Relaxed point defects in SeTeGe2 (R3m)

Each is one defect in a periodic cell, named by the atoms that it adds and removes. Nearby atoms may have rearranged, and its site needn't be the most stable one. Unless it was free, the lattice is the bulk crystal's, which may come from another functional.

One Se vacancy (Ge24Se11Te12, charge +1, atomic moments summing to 0.5 μB), loosely relaxed in r2SCAN+rVV10:
47
Lattice="-7.7685 2.2426 -8.0035 -1.9421 -7.849 -8.0035 -9.7107 1.1213 8.0035" pbc="T T T"
Ge -11.599 -4.565 -12.888
Te -9.68 -5.67 -11.327
Se -9.752 -1.128 -8.052
Se -15.587 -4.467 -8.041
Se -11.679 -4.454 -8.041
Se -7.766 -4.479 -8.038
Ge -13.637 -5.566 -6.763
Ge -9.725 -5.569 -6.755
Ge -11.704 -2.249 -6.758
Ge -7.781 -2.225 -6.762
Ge -9.729 1.091 -6.834
Ge -5.848 -5.61 -6.734
Ge -15.567 -2.246 -6.736
Ge -17.434 -3.443 -4.855
Ge -15.481 -0.05 -4.858
Ge -11.494 0.015 -4.943
Ge -7.749 -6.79 -4.849
Ge -13.537 -3.414 -4.826
Ge -9.67 -3.418 -4.845
Ge -5.773 -3.424 -4.846
Ge -7.688 -0.085 -4.831
Te -13.531 -1.145 -3.369
Te -11.6 -4.553 -3.286
Te -3.843 -4.555 -3.31
Te -15.514 -4.516 -3.293
Te -7.729 -4.54 -3.324
Te -17.436 -1.166 -3.319
Te -9.68 -1.155 -3.334
Te -5.784 -1.193 -3.283
Te -11.628 2.185 -3.331
Se -15.564 0.029 -0.074
Se -5.876 -3.37 -0.042
Se -13.595 -3.28 -0.03
Se -9.742 -3.277 -0.014
Se -7.773 0.036 -0.043
Se -3.884 -0.013 -0.025
Se -11.656 0.057 -0.043
Ge -15.698 2.313 1.105
Ge -5.88 -1.125 1.233
Ge -13.655 -1.048 1.22
Ge -9.724 -1.015 1.248
Ge -11.651 -4.097 1.364
Ge -9.691 1.096 3.132
Ge -13.731 1.184 3.065
Ge -11.603 -2.261 3.245
Te -11.684 0.025 4.6
Te -7.786 -0.053 4.682

One Se vacancy (Ge24Se11Te12, charge -1, atomic moments summing to 0.5 μB), relaxed in r2SCAN+rVV10:
47
Lattice="-7.7685 2.2426 -8.0035 -1.9421 -7.849 -8.0035 -9.7107 1.1213 8.0035" pbc="T T T"
Ge -11.625 -4.545 -12.868
Te -9.707 -5.661 -11.318
Se -15.585 -4.464 -7.996
Se -7.811 -4.467 -8.014
Se -11.692 -4.421 -8.008
Se -9.721 -1.086 -8.008
Ge -9.465 1.264 -6.933
Ge -13.632 -5.551 -6.717
Ge -9.766 -5.574 -6.741
Ge -5.851 -5.599 -6.739
Ge -15.612 -2.245 -6.702
Ge -11.746 -2.202 -6.657
Ge -7.809 -2.209 -6.734
Ge -11.241 0.193 -5.205
Ge -7.783 -6.775 -4.859
Ge -5.791 -3.414 -4.851
Ge -17.433 -3.408 -4.842
Ge -13.542 -3.368 -4.821
Ge -9.703 -3.42 -4.844
Ge -7.713 -0.073 -4.821
Ge -15.459 -0.046 -4.845
Te -13.556 -1.147 -3.356
Te -9.73 -1.133 -3.381
Te -11.65 2.175 -3.379
Te -11.635 -4.555 -3.291
Te -15.531 -4.537 -3.3
Te -7.748 -4.524 -3.321
Te -3.846 -4.53 -3.33
Te -17.478 -1.16 -3.339
Te -5.79 -1.174 -3.285
Se -5.869 -3.356 0.019
Se -13.636 -3.292 -0.027
Se -9.713 -3.307 -0.017
Se -15.54 0.014 -0.018
Se -7.767 0.018 -0.022
Se -3.861 0.01 0.003
Se -11.647 0.056 -0.013
Ge -11.683 -4.464 1.163
Ge -15.669 2.276 1.193
Ge -13.608 -1.069 1.269
Ge -9.727 -1.067 1.273
Ge -5.882 -1.136 1.306
Ge -11.621 -2.375 3.07
Ge -9.75 1.06 3.144
Ge -13.709 1.168 3.066
Te -11.684 -0.029 4.603
Te -7.801 -0.039 4.683

One interstitial Se atom (Ge24Se13Te12, charge -1, atomic moments summing to 0.7 μB), relaxed in r2SCAN+rVV10:
49
Lattice="-7.7685 2.2426 -8.0035 -1.9421 -7.849 -8.0035 -9.7107 1.1213 8.0035" pbc="T T T"
Se -9.77 -5.599 -15.947
Ge -11.531 -4.513 -12.892
Te -9.666 -5.677 -11.309
Te -5.809 -5.669 -11.142
Se -16.03 -4.134 -8.356
Se -11.382 -4.347 -8.204
Se -7.723 -4.478 -7.973
Se -3.904 -4.518 -7.963
Se -13.566 -1.124 -8.012
Se -9.7 -1.1 -7.961
Ge -9.713 -5.585 -6.738
Ge -5.839 -5.601 -6.666
Ge -15.563 -2.256 -6.732
Ge -11.665 -2.28 -6.742
Ge -7.724 -2.208 -6.696
Ge -9.745 1.118 -6.663
Ge -7.851 -6.807 -4.877
Ge -11.678 -0.17 -4.865
Ge -17.363 -3.463 -4.773
Ge -13.548 -3.542 -4.809
Ge -9.717 -3.461 -4.802
Ge -5.789 -3.379 -4.768
Ge -15.479 -0.074 -4.799
Ge -7.695 -0.123 -4.748
Ge -3.947 -0.172 -4.584
Te -11.601 2.189 -3.541
Te -7.72 -4.596 -3.359
Te -3.846 -4.55 -3.302
Te -17.441 -1.204 -3.278
Te -9.724 -1.174 -3.323
Te -13.592 -1.144 -3.268
Te -11.594 -4.535 -3.191
Te -1.863 -1.243 -3.127
Te -6 -1.327 -3.003
Ge -11.798 2.184 -0.468
Se -11.603 -0.562 -0.354
Se -15.521 0.013 -0.013
Se -7.771 0.031 0.001
Se -9.673 -3.314 0.075
Se -3.873 0.017 0.061
Ge -13.545 -1.133 1.235
Ge -15.512 2.331 1.231
Ge -11.665 -4.465 1.323
Ge -9.796 -1.094 1.256
Ge -5.881 -1.133 1.286
Se -11.905 2.061 1.947
Ge -11.581 -2.259 3.227
Ge -9.731 1.085 3.211
Te -7.687 -0.1 4.779

Ge in place of one Te atom (Ge25Se12Te11, charge -1, atomic moments summing to 0.6 μB), relaxed in r2SCAN+rVV10:
48
Lattice="-7.7685 2.2426 -8.0035 -1.9421 -7.849 -8.0035 -9.7107 1.1213 8.0035" pbc="T T T"
Ge -11.461 -4.594 -12.77
Ge -7.923 -4.616 -12.799
Ge -9.684 -5.647 -11.311
Se -15.558 -4.467 -8.054
Se -11.645 -4.45 -8.05
Se -7.75 -4.44 -8.011
Se -9.712 -1.066 -8.022
Ge -13.611 -5.566 -6.77
Ge -9.661 -5.548 -6.764
Ge -11.704 -2.205 -6.751
Ge -5.801 -5.606 -6.709
Ge -15.745 -2.314 -6.657
Ge -9.74 1.16 -6.731
Ge -7.773 -2.077 -6.646
Ge -7.717 -6.775 -4.88
Ge -13.574 -3.409 -4.893
Ge -9.67 -3.387 -4.876
Ge -5.789 -3.405 -4.875
Ge -15.515 -0.059 -4.894
Ge -11.591 -0.021 -4.88
Ge -7.716 0.138 -4.746
Te -15.547 -4.516 -3.358
Te -11.641 -4.523 -3.356
Te -13.569 -1.158 -3.365
Te -7.751 -4.524 -3.344
Te -3.857 -4.528 -3.349
Te -17.478 -1.18 -3.347
Te -5.791 -1.158 -3.341
Te -9.684 -1.145 -3.342
Te -11.617 2.209 -3.345
Se -11.659 -6.691 -0.052
Se -13.611 -3.318 -0.06
Se -7.777 0.038 -0.054
Se -9.756 -3.344 -0.049
Se -5.85 -3.35 -0.007
Se -15.54 0.046 -0.043
Se -11.668 0.029 -0.047
Se -3.884 0.03 -0.039
Ge -13.638 -1.097 1.245
Ge -9.731 -1.092 1.23
Ge -5.86 -1.134 1.239
Ge -11.721 -4.469 1.25
Ge -15.581 2.28 1.252
Ge -11.626 -2.285 3.122
Ge -13.574 1.093 3.121
Ge -9.67 1.078 3.103
Te -7.747 -0.052 4.647
Te -11.627 -0.028 4.647
